Relaxed crystal structures

Ho6FeSb2 (P-62m), relaxed in r2SCAN:
{"group": "P-62m", "cell": {"a": 8.159, "c": 4.144}, "sites": [["Ho", "3f", 0.4005, 0, 0], ["Ho", "3g", 0.7631, 0, 0.5], ["Fe", "1a", 0, 0, 0], ["Sb", "2d", "1/3", "2/3", 0.5]]}
